Relaxed structures: amorphous SiO2/HfO2 with an oxide layer of 75% Mo and 25% Al

Each slab has the added oxide between SiO2 below and HfO2 above. Learned potentials melted, quenched and relaxed it. DFT then relaxed only its middle, for up to 12 steps.

A slab (Al2Hf24Mo6O117Si24), relaxed in r2SCAN:
173
Lattice="10.5 0 0 0 10.5 0 0 0 30" pbc="T T F"
O 4.05 3.231 5.13
O 6.595 4.036 5.203
O 1.349 4.02 5.383
O 7.47 6.649 5.393
O 6.12 1.372 5.54
O 5.039 7.69 5.548
O 3.249 5.728 5.613
Si 5.555 2.891 5.715
O 6.96 9.418 5.75
O 9.084 4.483 5.801
Si 2.902 4.169 5.863
Si 7.578 5.099 5.967
Si 6.583 7.89 6.029
O 8.576 0.774 6.221
Si 0.034 3.964 6.367
Si 3.808 7.034 6.377
Si 7.029 0.372 6.476
O 2.605 8.134 6.487
O 0.534 10.145 6.719
O 0.008 2.388 6.755
Si 9.966 0.881 7.031
O 5.448 2.96 7.321
Si 1.488 8.949 7.373
O 2.979 3.756 7.454
O 6.995 5.216 7.502
O 0.316 5.029 7.559
O 6.71 7.757 7.654
O 4.504 6.445 7.751
O 0.514 7.755 7.928
O 6.599 0.377 8.1
Si 6.077 6.374 8.221
Si 4.164 3.02 8.278
O 2.411 9.719 8.458
O 9.461 0.794 8.561
Si 0.559 6.25 8.569
O 3.743 1.508 8.687
Si 3.437 0.081 9.379
O 9.546 6.075 9.357
Si 6.3 0.241 9.642
O 4.832 3.784 9.583
O 1.763 6.101 9.637
O 4.907 9.915 9.71
O 6.227 6.567 9.791
O 7.59 3.999 9.862
Si 9.158 0.155 10.054
O 7.65 10.09 10.239
O 6.216 1.707 10.303
Si 6.186 3.313 10.4
Si 8.701 5.129 10.371
O 10.049 9.441 10.628
O 2.759 0.247 10.821
O 2.826 8.137 11.019
O 9.419 1.404 11.085
O 9.899 4.29 11.102
Si 1.917 6.804 11.113
Si 6.455 6.653 11.391
O 1.565 2.595 11.451
O 7.903 5.912 11.54
O 0.439 7.236 11.609
Mo 10.448 2.728 11.85
O 5.053 6.005 11.903
Si 2.739 9.536 11.903
O 6.067 3.629 11.99
Si 0.005 8.74 12.039
O 2.518 5.827 12.259
O 6.663 7.984 12.271
O 1.271 9.579 12.584
O 3.878 9.551 12.974
O 9.511 8.655 13.285
O 7.751 1.998 13.46
Mo 3.98 5.915 13.464
O 10.292 2.856 13.57
Mo 6.273 2.774 13.664
O 5.072 1.491 13.825
O 4.202 4.313 13.92
Si 6.542 7.975 13.922
O 2.093 1.75 14.15
O 5.433 6.796 14.223
Al 4.674 10.304 14.299
O 6.134 9.405 14.428
O 7.848 7.409 14.703
Si 9.366 7.956 14.766
O 1.598 4.34 14.892
O 2.991 6.781 14.884
Mo 1.159 2.624 15.23
O 6.407 3.719 15.16
O 10.417 6.836 15.177
O 3.72 10.473 15.725
O 10.244 1.363 15.753
O 7.437 0.54 15.902
O 9.452 9.198 15.866
Al 0.713 5.509 15.961
O 10.061 4.16 16.267
Mo 8.956 0.339 16.557
Mo 3.51 7.124 16.683
O 4.868 8.109 16.661
O 2.066 2.323 16.782
O 4.458 5.504 16.786
O 5.234 2.123 16.988
Hf 3.628 1.125 17.198
Hf 5.671 4.006 17.21
O 7.593 4.923 17.227
O 2.283 8.395 17.214
Si 8.893 3.908 17.324
O 1.782 5.713 17.349
O 8.457 2.345 17.465
O 8.803 10.429 18.343
O 4.153 3.889 18.797
O 9.348 4.317 18.835
O 3.598 0.055 18.903
O 3.544 7.032 18.966
O 6.36 7.163 19.005
O 8.868 7.216 19
O 6.447 0.121 19.108
O 6.655 3.58 19.087
Hf 2.428 4.992 19.18
Hf 2.548 8.82 19.204
Hf 7.669 1.756 19.373
Hf 7.635 5.573 19.38
Hf 7.502 8.842 19.452
O 1.426 3.344 19.615
O 0.798 8.72 19.897
O 0.887 5.742 20.337
Hf 4.945 0.239 20.605
Hf 5.056 3.562 20.619
Hf 10.328 3.853 20.583
Hf 4.964 7.069 20.571
Hf 10.122 7.325 20.576
O 9.024 2.217 20.723
O 6.157 5.402 20.793
O 6.02 8.863 20.823
O 6.257 1.863 20.852
O 3.769 1.932 21.029
O 3.601 5.333 20.975
O 8.875 5.458 21.028
O 8.699 8.822 21.013
O 3.555 8.879 20.972
O 4.796 0.187 22.685
O 10.045 0.188 22.678
O 4.794 3.683 22.686
O 10.043 3.684 22.68
O 4.791 7.181 22.679
O 10.041 7.183 22.674
O 2.266 0.186 22.879
O 7.513 0.182 22.876
O 2.263 3.684 22.88
O 7.513 3.681 22.878
O 2.26 7.184 22.869
O 7.511 7.183 22.868
Hf 3.38 1.936 23.17
Hf 8.629 1.933 23.163
Hf 3.377 5.435 23.163
Hf 8.627 5.433 23.157
Hf 3.377 8.933 23.161
Hf 8.627 8.932 23.155
Hf 0.791 0.183 24.266
Hf 6.042 0.18 24.27
Hf 0.788 3.684 24.268
Hf 6.041 3.682 24.271
Hf 0.788 7.183 24.261
Hf 6.04 7.181 24.263
O 4.743 1.936 24.649
O 9.992 1.936 24.64
O 4.742 5.436 24.641
O 9.99 5.439 24.636
O 4.743 8.932 24.636
O 9.992 8.934 24.631
O 1.934 1.934 24.693
O 7.186 1.93 24.689
O 1.933 5.436 24.687
O 7.185 5.434 24.685
O 1.935 8.93 24.685
O 7.187 8.929 24.685

A slab (Al2Hf24Mo6O117Si24), relaxed in r2SCAN:
173
Lattice="10.5 0 0 0 10.5 0 0 0 30" pbc="T T F"
O 5.556 5.339 5.175
O 2.915 6.08 5.202
O 3.831 10.454 5.215
O 4.749 7.971 5.296
O 6.627 9.704 5.319
O 1.243 9.675 5.449
O 7.293 3.114 5.727
Si 4.431 6.442 5.681
O 9.223 9.119 5.717
O 1.045 4.351 5.836
O 0.517 7.113 5.834
Si 5.069 9.499 5.754
Si 2.395 0.167 6.013
O 1.891 1.73 6.068
O 9.864 2.401 6.139
Si 1.555 5.878 6.092
Si 6.113 4.17 6.174
Si 0.204 8.68 6.226
Si 7.862 9.688 6.395
Si 0.844 2.901 6.572
O 4.822 3.277 6.646
Si 8.362 2.306 6.705
O 8.015 0.734 6.884
O 4.457 6.346 7.295
O 5.171 9.845 7.353
O 6.718 4.893 7.513
O 2.683 10.059 7.5
O 7.599 8.615 7.61
O 1.917 5.953 7.673
O 0.293 8.938 7.833
Si 4.509 2.993 8.226
O 8.348 3.036 8.176
O 0.941 3.118 8.186
Si 4.021 10.445 8.335
O 3.85 1.557 8.425
Si 3.371 5.82 8.358
Si 7.117 3.914 8.756
O 3.652 4.265 8.775
O 5.881 2.936 9.083
Si 7.771 8.369 9.216
Si 0.108 9.049 9.404
O 9.316 8.116 9.659
O 4.23 9.769 9.74
Si 0.7 3.271 9.765
O 3.274 6.657 9.751
O 10.197 0.022 9.913
O 7.222 9.712 9.936
O 7.051 7.117 9.968
O 7.61 4.62 10.091
O 0.487 4.838 10.118
O 1.462 8.591 10.116
O 9.852 2.549 10.31
O 1.937 2.6 10.584
Si 2.431 7.516 10.85
Si 9.796 1.116 11.038
Si 7.575 5.954 10.991
Si 4.114 9.831 11.346
Si 0.137 5.597 11.504
O 9.11 6.176 11.538
Si 7.19 10.176 11.475
O 8.259 0.924 11.589
O 1.363 6.635 11.727
O 3.517 8.365 11.736
O 3.039 0.44 11.756
Si 2.029 1.689 11.937
O 5.607 10.267 11.898
O 0.49 1.129 12.167
O 6.531 5.752 12.216
O 7.879 9.093 12.495
O 0.139 4.492 12.734
O 2.7 2.555 13.118
O 5.156 3.539 13.211
Si 6.243 4.708 13.474
O 7.789 4.011 13.628
O 3.543 6.404 13.967
Mo 9.54 3.922 14.131
Mo 8.192 9.254 14.349
O 9.904 2.321 14.464
Mo 4.065 2.457 14.516
O 9.741 8.878 14.845
O 5.371 1.389 14.922
O 5.84 5.462 14.866
O 7.794 0.327 14.954
O 7.047 8.115 15.116
O 2.741 1.553 15.466
O 9.977 4.885 15.528
Mo 3.951 5.777 15.482
O 2.029 8.037 15.531
O 4.225 3.76 15.721
O 2.289 5.313 16.184
O 7.146 3.316 16.486
Hf 6.974 1.375 16.7
O 4.497 6.948 16.722
O 6.088 9.86 16.763
Al 0.753 4.894 16.926
Mo 1.278 8.209 17.026
O 0.858 10.003 17.02
Hf 1.599 1.431 17.097
O 0.516 3.084 17.08
O 7.303 6.438 17.103
O 0.121 6.717 17.142
Mo 6.824 8.239 17.136
Al 7.06 4.721 17.543
O 8.711 1.112 17.635
O 8.375 8.822 17.635
O 2.572 7.923 18.242
O 2.987 1.728 18.425
O 5.909 1.708 18.457
O 5.534 4.778 18.452
O 8.536 4.627 18.552
O 5.709 8.073 18.616
O 0.54 4.867 18.767
O 0.475 1.247 18.929
O 3.167 4.776 18.921
Hf 9.726 2.986 18.988
Hf 4.27 6.476 19.019
O 0.052 8.434 18.979
Hf 4.384 3.118 19.148
Hf 9.585 6.475 19.092
Hf 9.469 10.251 19.066
O 8.067 7.16 20.042
O 7.789 9.934 20.001
O 8.471 1.909 20.054
O 2.665 9.992 20.334
Hf 6.633 1.199 20.386
Hf 1.743 4.794 20.439
O 2.686 6.688 20.436
Hf 1.548 8.393 20.433
Hf 1.807 1.247 20.488
Hf 6.558 8.324 20.501
O 2.817 3.018 20.644
O 0.231 3.196 20.735
O 5.244 6.745 20.745
O 5.415 2.816 20.797
O 0.139 6.456 20.76
O 0.118 10.127 20.866
O 5.463 10.078 20.9
O 1.319 1.307 22.509
O 6.569 1.307 22.507
O 1.321 4.808 22.511
O 6.571 4.809 22.509
O 1.324 8.302 22.514
O 6.571 8.305 22.509
O 4.043 1.315 22.703
O 9.292 1.306 22.701
O 4.042 4.818 22.705
O 9.293 4.81 22.705
O 4.043 8.313 22.704
O 9.295 8.307 22.704
Hf 5.158 3.066 22.991
Hf 10.408 3.058 22.991
Hf 5.16 6.564 22.993
Hf 10.412 6.559 22.996
Hf 5.158 10.063 22.99
Hf 10.409 10.058 22.991
Hf 2.572 1.313 24.093
Hf 7.82 1.306 24.091
Hf 2.572 4.814 24.097
Hf 7.823 4.808 24.094
Hf 2.575 8.311 24.098
Hf 7.824 8.307 24.094
O 1.276 3.064 24.467
O 3.719 3.065 24.517
O 6.526 3.062 24.465
O 8.968 3.056 24.515
O 1.281 6.558 24.472
O 3.724 6.566 24.524
O 6.531 6.559 24.467
O 8.973 6.559 24.522
O 1.277 10.063 24.466
O 3.719 10.065 24.515
O 6.525 10.061 24.465
O 8.968 10.057 24.516

A slab (Al2Hf24Mo6O117Si24), relaxed in r2SCAN:
173
Lattice="10.5 0 0 0 10.5 0 0 0 30" pbc="T T F"
O 7.792 6.409 5.165
O 9.318 0.576 5.278
O 6.5 4.325 5.318
O 5.131 6.697 5.273
O 0.735 9.336 5.302
O 4.4 3.028 5.355
O 9.634 3.344 5.448
O 1.735 3.892 5.54
O 7.236 1.981 5.603
O 2.828 7.731 5.562
Si 6.416 5.857 5.739
O 10.344 5.91 5.656
Si 8.843 1.992 5.938
Si 5.953 2.95 5.919
O 9.013 8.357 5.918
Si 9.833 9.723 6.014
Si 0.259 4.372 6.059
Si 9.035 6.769 6.12
Si 2.049 9.017 6.16
Si 3.193 3.701 6.268
O 2.794 10.474 6.267
Si 3.943 6.858 6.375
O 3.531 5.275 6.749
O 3.059 2.506 7.39
O 6.294 5.914 7.369
O 9.304 1.963 7.507
O 5.747 2.725 7.508
Si 2.815 0.906 7.62
O 4.352 7.884 7.611
O 1.593 8.544 7.642
O 9.842 10.011 7.615
O 0.318 4.396 7.686
O 8.743 6.346 7.693
Si 10.226 0.905 8.341
O 1.346 0.961 8.31
O 3.918 0.04 8.505
Si 7.461 5.685 8.471
O 7.516 4.09 8.788
Si 4.293 8.962 8.867
Si 6.277 3.045 8.986
Si 0.638 5.039 9.12
O 1.534 6.384 9.061
Si 1.632 7.995 9.148
O 5.705 8.951 9.663
O 6.829 1.754 9.796
O 5.005 3.617 9.844
O 3.064 8.415 9.796
O 9.799 1.085 9.866
O 1.433 3.892 9.942
O 7.005 6.329 9.866
O 0.416 8.68 9.945
O 9.821 5.445 10.007
O 8.31 8.88 10.534
Si 6.725 8.959 10.938
Si 9.826 8.77 11.132
Si 6.869 1.464 11.4
Si 9.907 1.204 11.469
Si 1.481 3.619 11.537
Si 4.778 3.704 11.463
Si 6.786 6.109 11.469
Si 9.78 5.769 11.612
O 6.508 10.399 11.691
O 8.408 1.732 11.946
O 0.662 2.209 11.851
O 3.146 3.62 11.858
O 5.553 5.107 11.869
O 10.021 7.357 11.942
O 6.448 7.654 11.901
O 10.112 10.151 11.985
O 5.716 2.453 12.063
O 8.212 5.514 12.064
O 0.501 4.813 12.206
O 4.445 7.325 14.425
O 9.993 1.95 14.643
O 4.917 3.768 14.699
O 6.872 8.711 14.666
O 1.603 4.738 15.1
O 7.299 1.357 15.456
Mo 5.62 7.666 15.558
O 7.511 3.746 15.679
Al 7.225 10.07 15.739
Mo 8.945 2.465 15.845
Mo 5.731 2.811 15.802
O 6.634 6.196 15.845
O 4.647 1.399 16.004
O 2.886 9.979 16.025
O 9.775 4.19 16.383
O 1.608 7.876 16.414
O 5.59 9.689 16.382
Mo 1.217 4.41 16.701
O 8.455 9.627 16.815
O 1.927 2.827 17.023
Hf 7.957 5.377 17.135
O 4.718 7.483 17.225
Mo 4.025 10.392 17.17
O 9.144 6.848 17.269
O 9.332 1.732 17.393
O 5.504 3.443 17.455
O 2.233 5.674 17.584
Mo 2.041 7.569 17.995
O 3.616 1.353 18.316
Hf 9.056 8.598 18.311
O 2.596 9.323 18.427
O 7.904 3.955 18.746
O 0.562 4.129 18.715
O 6.912 6.179 18.712
O 4.87 9.582 18.808
O 10.327 10.047 18.84
O 6.832 1.265 18.933
O 0.492 7.537 18.915
Hf 1.961 2.486 19.197
Hf 5.485 7.546 19.183
O 7.256 8.766 19.267
Hf 8.644 2.14 19.351
Hf 5.194 2.464 19.352
O 3.598 3.818 19.42
O 3.449 7.074 19.464
O 0.07 2.016 19.867
O 2.103 0.785 20.383
Hf 3.455 9.811 20.373
Hf 7.283 5.093 20.468
O 9.253 6 20.542
Hf 6.701 10.306 20.45
O 4.929 0.856 20.629
Hf 0.07 4.435 20.57
O 8.554 0.615 20.741
Hf 3.388 5.411 20.707
O 5.386 6.005 20.675
Hf 0.112 10.49 20.683
O 5.902 3.507 20.84
O 1.431 6.001 20.808
Al 0.167 7.327 20.793
O 9.446 8.644 20.914
O 8.746 3.501 21.024
O 1.665 8.797 21.042
O 5.282 8.769 21.031
O 1.873 3.543 21.061
O 0.113 7.145 22.645
O 3.613 7.146 22.645
O 7.114 7.146 22.646
O 0.113 1.893 22.653
O 3.61 1.894 22.653
O 7.111 1.895 22.654
O 0.113 4.42 22.843
O 3.61 4.42 22.84
O 7.111 4.422 22.842
O 0.112 9.672 22.842
O 3.618 9.673 22.842
O 7.116 9.675 22.839
Hf 1.861 3.303 23.135
Hf 5.36 3.306 23.132
Hf 8.861 3.305 23.134
Hf 1.865 8.557 23.125
Hf 5.366 8.557 23.126
Hf 8.863 8.557 23.128
Hf 0.113 0.64 24.236
Hf 3.615 0.641 24.235
Hf 7.115 0.641 24.236
Hf 0.114 5.893 24.23
Hf 3.612 5.893 24.228
Hf 7.113 5.894 24.23
O 1.86 1.934 24.611
O 5.358 1.938 24.608
O 8.865 1.936 24.608
O 1.861 7.186 24.598
O 5.363 7.189 24.6
O 8.866 7.187 24.602
O 1.863 4.744 24.66
O 5.361 4.748 24.654
O 8.862 4.746 24.657
O 1.866 9.991 24.655
O 5.368 9.994 24.657
O 8.861 9.992 24.66

A slab (Al2Hf24Mo6O117Si24), relaxed in r2SCAN:
173
Lattice="10.5 0 0 0 10.5 0 0 0 30" pbc="T T F"
O 3.676 7.601 5.121
O 5.307 5.463 5.336
O 3.082 10.198 5.255
O 2.122 2.226 5.418
O 2.661 4.949 5.411
O 0.123 4.007 5.613
O 5.762 9.239 5.628
Si 3.829 6.07 5.718
O 0.396 0.261 5.846
Si 4.127 9.036 5.8
O 7.866 4.524 5.87
O 7.292 7.121 5.861
O 8.358 9.813 5.925
Si 1.979 0.696 5.993
O 8.884 2.026 5.971
Si 1.704 3.715 5.974
Si 6.698 5.622 6.217
Si 9.169 3.607 6.295
Si 7.172 8.71 6.294
Si 9.377 0.523 6.423
O 3.804 6.419 7.301
O 4.008 9.13 7.417
O 2.336 0.606 7.588
O 1.901 3.538 7.577
O 6.119 5.39 7.769
O 9.402 3.874 7.88
O 7.287 8.563 7.928
O 9.405 0.626 8.05
O 8.967 6.445 8.164
Si 3.455 10.267 8.412
Si 4.685 5.792 8.492
Si 9.754 5.168 8.785
O 0.86 5.498 8.837
Si 8.414 7.812 8.838
O 4.608 0.813 8.935
Si 1.982 4.324 9.001
O 3.564 4.717 9.113
O 9.634 8.836 9.181
Si 9.518 10.441 9.497
O 4.974 6.714 9.782
O 2.993 9.518 9.807
O 8.142 0.245 10.272
Si 4.865 1.543 10.292
O 9.424 4.8 10.324
O 7.758 7.431 10.282
O 0.193 0.533 10.438
O 1.345 3.633 10.366
O 5.434 3.038 10.494
O 3.321 1.679 10.766
O 5.756 0.498 11.14
Si 0.025 4.054 11.276
Si 4.556 6.592 11.349
Si 2.913 9.231 11.423
Si 7.253 0.196 11.614
O 3.449 7.711 11.693
O 4.2 5.082 11.82
Si 7.457 7.63 11.85
O 9.764 2.812 11.946
O 1.371 9.377 11.916
Si 0.645 0.331 12.009
Si 5.109 3.695 11.976
O 5.942 6.932 12.192
O 7.4 9.19 12.223
Si 3.245 1.402 12.352
O 3.664 10.301 12.43
O 6.545 4.12 12.501
O 0.467 5.097 12.463
O 1.666 1.453 12.648
O 7.611 1.362 12.671
O 4.256 2.584 12.899
O 8.213 6.604 12.857
O 9.91 0.469 13.041
Si 9.078 1.902 13.116
Al 6.837 5.585 13.328
O 0.088 7.795 13.621
Mo 0.26 6.173 13.983
O 9.055 2.736 14.472
O 6.078 5.327 14.816
O 6.251 8.668 14.84
O 1.769 6.1 14.91
O 2.875 0.219 15.26
O 9.565 5.699 15.252
O 2.261 2.986 15.738
Al 8.941 2.744 16.2
O 8.687 0.895 16.34
O 9.492 8.41 16.337
O 2.273 8.263 16.419
Mo 6.089 8.249 16.451
O 3.476 5.083 16.626
O 4.696 7.035 16.617
Hf 5.671 5.107 16.664
O 7.202 6.693 16.732
O 4.912 3.146 16.833
Mo 2.831 10.123 16.828
Mo 2.377 6.537 16.913
O 7.802 3.988 16.999
O 0.752 10.406 16.96
O 4.514 9.456 17.076
Mo 9.541 9.994 17.054
Mo 3.141 3.08 17.162
Hf 9.067 6.099 17.243
O 10.264 3 17.295
O 0.727 6.074 17.307
O 7.285 9.235 17.389
O 3.044 1.296 17.684
O 2.258 3.916 18.602
O 2.85 6.814 18.66
O 5.992 4.932 18.795
O 8.966 7.376 18.805
O 2.547 9.648 18.903
O 9.211 10.048 18.874
O 9.334 4.934 18.969
Hf 0.307 3.355 19.139
O 5.866 7.466 19.076
Hf 7.527 3.638 19.169
O 5.728 9.897 19.369
O 6.52 2.05 19.463
Hf 4.169 8.545 19.456
Hf 7.471 8.701 19.506
O 0.84 1.551 19.776
O 9.079 2.497 19.988
O 3.789 1.756 20.439
Hf 2.32 0.431 20.511
Hf 9.535 0.641 20.606
Hf 5.513 0.897 20.628
Hf 2.391 5.819 20.602
Hf 5.777 5.96 20.58
Hf 9.444 6.255 20.591
O 0.737 7.015 20.606
O 0.68 4.495 20.933
O 4.008 7.16 20.869
O 7.614 7.259 20.942
O 7.483 4.628 20.977
O 7.739 10.103 21.013
O 4.122 4.696 21.055
O 3.997 9.764 21.107
O 0.564 9.947 21.132
O 2.345 0.551 22.697
O 5.846 0.553 22.691
O 9.336 0.553 22.693
O 2.347 5.802 22.701
O 5.85 5.805 22.703
O 9.339 5.803 22.705
O 2.35 3.273 22.89
O 5.847 3.276 22.895
O 9.345 3.277 22.893
O 2.349 8.523 22.893
O 5.851 8.523 22.896
O 9.348 8.523 22.893
Hf 0.598 4.39 23.182
Hf 4.099 4.39 23.184
Hf 7.596 4.393 23.187
Hf 0.597 9.638 23.178
Hf 4.101 9.637 23.177
Hf 7.598 9.639 23.177
Hf 2.348 1.801 24.28
Hf 5.846 1.799 24.28
Hf 9.344 1.802 24.279
Hf 2.349 7.053 24.285
Hf 5.85 7.052 24.289
Hf 9.347 7.053 24.289
O 0.59 0.506 24.649
O 4.1 0.503 24.65
O 7.593 0.506 24.651
O 0.599 2.946 24.702
O 4.095 2.946 24.709
O 7.596 2.948 24.709
O 0.599 5.756 24.657
O 4.098 5.755 24.659
O 7.595 5.756 24.667
O 0.599 8.199 24.707
O 4.099 8.198 24.707
O 7.601 8.201 24.711

A slab (Al2Hf24Mo6O117Si24), relaxed in r2SCAN:
173
Lattice="10.5 0 0 0 10.5 0 0 0 30" pbc="T T F"
O 2.317 4.683 5.11
O 4.77 3.497 5.303
O 10.159 4.002 5.272
O 4.715 6.122 5.38
O 7.372 3.883 5.662
Si 3.841 4.795 5.702
O 1.594 2.268 5.884
Si 1.159 3.825 5.898
O 6.919 7.622 5.914
O 6.469 1.469 6.136
Si 6.066 3.047 6.186
Si 8.874 3.632 6.224
O 2.811 0.039 6.256
O 8.157 9.908 6.257
Si 5.41 7.195 6.39
O 8.982 2.022 6.517
O 4.389 8.449 6.458
O 9.612 7.793 6.671
Si 7.846 0.887 6.813
Si 8.081 8.376 6.798
Si 2.26 1.358 7.032
Si 3.17 9.232 7.149
O 3.602 4.779 7.301
O 1.856 8.238 7.316
O 1.033 4.197 7.485
O 8.996 4.578 7.546
O 3.384 2.216 7.845
O 5.712 3.369 7.758
Si 0.318 7.854 7.791
O 5.585 6.609 7.905
O 1.217 0.791 8.135
Si 4.162 3.597 8.244
O 7.768 0.681 8.398
Si 10.361 4.846 8.399
O 7.567 8.204 8.357
O 3.718 9.927 8.526
O 0.245 6.421 8.565
O 10.392 9.069 8.768
Si 6.51 7.195 9.098
Si 0.36 0.074 9.285
Si 8.158 1.516 9.731
O 3.966 4.054 9.8
O 0.083 4.157 9.817
O 9.698 1.054 9.869
O 7.905 3.121 9.911
O 7.154 5.911 9.89
O 5.53 8.233 9.924
Si 4.043 8.903 9.876
O 2.998 7.621 10.069
O 1.371 0.05 10.515
O 7.188 0.701 10.794
Si 7.694 4.582 10.758
O 3.685 1.723 11.18
O 3.742 9.731 11.242
O 1.215 6.039 11.251
Mo 3.319 3.327 11.4
Si 0.239 4.725 11.392
O 9.096 5.022 11.448
Si 2.254 7.217 11.481
O 1.551 3.497 11.596
Si 2.186 9.991 11.745
O 6.642 4.255 11.903
O 1.524 8.534 12.069
Mo 7.267 0.412 12.607
O 3.344 6.819 12.68
O 8.877 0.747 12.946
O 4.212 3.814 12.867
O 2.041 0.467 13.02
O 6.881 9.237 13.121
O 0.208 4.704 13.177
O 6.268 1.758 13.255
Al 5.958 3.527 13.295
O 3.447 9.131 14.047
Si 3.722 7.564 14.065
Si 2.804 0.103 14.404
O 5.322 7.39 14.466
O 4.048 1.069 14.693
O 6.47 3.934 14.889
Mo 0.078 4.554 14.956
O 8.274 7.737 14.956
Mo 6.692 8.473 15.155
O 9.567 0.509 15.346
O 9.195 3.527 15.421
O 2.872 6.962 15.366
O 6.562 10.232 15.402
O 1.498 3.87 15.556
O 1.819 0.016 15.666
O 10.262 6.123 15.803
Hf 5.054 0.962 16.405
Hf 7.433 3.658 16.517
O 4.296 8.917 16.723
O 6.793 8.106 16.94
Mo 9.353 0.43 16.986
Hf 8.919 7.108 17
Mo 3.354 7.531 17.086
O 5.803 2.602 17.219
O 7.554 5.54 17.244
O 9.239 9.106 17.2
Si 2.003 0.085 17.346
O 8.209 1.833 17.293
O 3.377 0.974 17.373
O 4.574 6.383 17.477
O 1.776 8.896 17.543
O 0.492 0.809 17.676
O 6.099 0.066 17.903
O 10.479 6.542 18.494
O 9.827 3.977 18.628
O 1.935 4.386 18.963
O 2.743 7.314 18.997
O 8.107 7.321 18.972
O 8.308 0.136 19.087
Hf 6.561 1.696 19.146
O 7.267 3.669 19.117
Si 0.457 5.048 19.066
Hf 6.661 5.664 19.202
Hf 6.824 9.102 19.151
O 2.247 10.491 19.202
Al 1.751 8.801 19.433
O 4.712 2.21 19.802
O 5.682 7.511 19.758
O 4.881 5.109 20.001
O 0.127 8.857 20.239
Hf 3.322 3.757 20.301
O 5.628 10.306 20.268
Hf 9.017 3.522 20.441
Hf 3.729 0.453 20.495
Hf 9.389 7.167 20.522
Hf 9.507 0.159 20.646
O 10.239 1.939 20.552
O 10.426 5.316 20.649
Hf 3.931 6.968 20.59
O 7.833 5.557 20.886
O 7.707 1.905 20.965
O 2.867 8.859 20.97
O 8.048 8.895 20.993
O 2.564 2.024 21.07
O 2.655 5.511 21.122
O 3.802 0.203 22.641
O 9.053 0.196 22.649
O 3.8 3.704 22.646
O 9.051 3.702 22.649
O 3.796 7.212 22.643
O 9.048 7.201 22.648
O 1.276 0.204 22.836
O 6.528 0.202 22.842
O 1.275 3.705 22.837
O 6.527 3.703 22.843
O 1.271 7.205 22.837
O 6.523 7.203 22.84
Hf 2.393 1.954 23.127
Hf 7.643 1.952 23.135
Hf 2.389 5.456 23.128
Hf 7.639 5.455 23.134
Hf 2.392 8.954 23.125
Hf 7.641 8.953 23.133
Hf 5.055 0.201 24.227
Hf 10.31 0.2 24.229
Hf 5.055 3.702 24.23
Hf 10.307 3.702 24.23
Hf 5.052 7.204 24.228
Hf 10.305 7.203 24.23
O 3.764 1.955 24.598
O 9.016 1.954 24.604
O 3.76 5.458 24.599
O 9.014 5.455 24.603
O 3.763 8.959 24.599
O 9.014 8.952 24.606
O 0.956 1.952 24.65
O 6.204 1.952 24.655
O 0.954 5.454 24.652
O 6.201 5.453 24.656
O 0.956 8.953 24.652
O 6.203 8.951 24.655
